Relaxed structures: Im-3m Na(110) on Fm-3m PaN(100)

3 cells of Na(110) on 3 of PaN(100), with [1-1-1] along [011]; the film is strained by +2.2% and −3.7% in the plane and +0.6% along its normal. The learned potential PET-MAD placed the film on the substrate, for up to three pairs of terminations. DFT then relaxed up to 6 Å on each side of the interface, with the rest of the substrate held and the rest of the film rigid, and the same atoms of each slab alone.

The interface (N15Na12Pa15), relaxed in r2SCAN+rVV10:
42
Lattice="3.4898 0 0 0 10.4695 0 0 0 34.56" pbc="T T F"
N 1.714 1.745 6.648
N 1.714 5.235 6.648
N 1.714 8.725 6.648
Pa 3.482 3.482 6.724
Pa 3.482 6.972 6.724
Pa 3.482 10.462 6.724
N 3.479 -0.001 9.015
N 3.479 3.489 9.015
N 3.479 6.979 9.015
Pa 1.743 1.738 9.107
Pa 1.743 5.227 9.107
Pa 1.743 8.717 9.107
Pa 0 0 11.557
N 1.745 1.745 11.557
Pa 0 3.49 11.557
N 1.745 5.235 11.557
Pa 0 6.98 11.557
N 1.745 8.725 11.557
N 3.488 0.001 14.03
Pa 1.744 1.746 14.017
N 3.489 3.491 14.03
Pa 1.746 5.236 14.016
N 3.489 6.981 14.029
Pa 1.745 8.726 14.017
Pa 3.486 0.004 16.449
Pa 0 3.492 16.449
Pa 0.004 6.982 16.448
N 1.739 1.749 16.535
N 1.748 5.236 16.533
N 1.744 8.728 16.533
Na 1.671 1.755 19.233
Na 1.814 5.239 19.228
Na 1.745 8.73 19.216
Na 2.907 0 22.01
Na 3.445 3.506 21.994
Na 0.711 6.99 22.038
Na 1.146 1.751 24.934
Na 2.309 5.241 24.934
Na 3.473 8.731 24.934
Na 2.309 0.01 27.908
Na 3.473 3.5 27.908
Na 1.146 6.99 27.908

The strained slab of Im-3m Na(110) alone (Na12), relaxed in r2SCAN+rVV10:
12
Lattice="3.4898 0 0 0 10.4695 0 0 0 22.4" pbc="T T F"
Na 1.064 1.729 6.795
Na 2.288 5.204 6.783
Na 3.435 8.698 6.772
Na 3.485 3.485 9.712
Na 1.083 6.989 9.704
Na 2.255 10.466 9.703
Na 1.138 1.757 12.654
Na 2.301 5.247 12.654
Na 3.465 8.737 12.654
Na 2.301 0.016 15.628
Na 3.465 3.506 15.628
Na 1.138 6.996 15.628
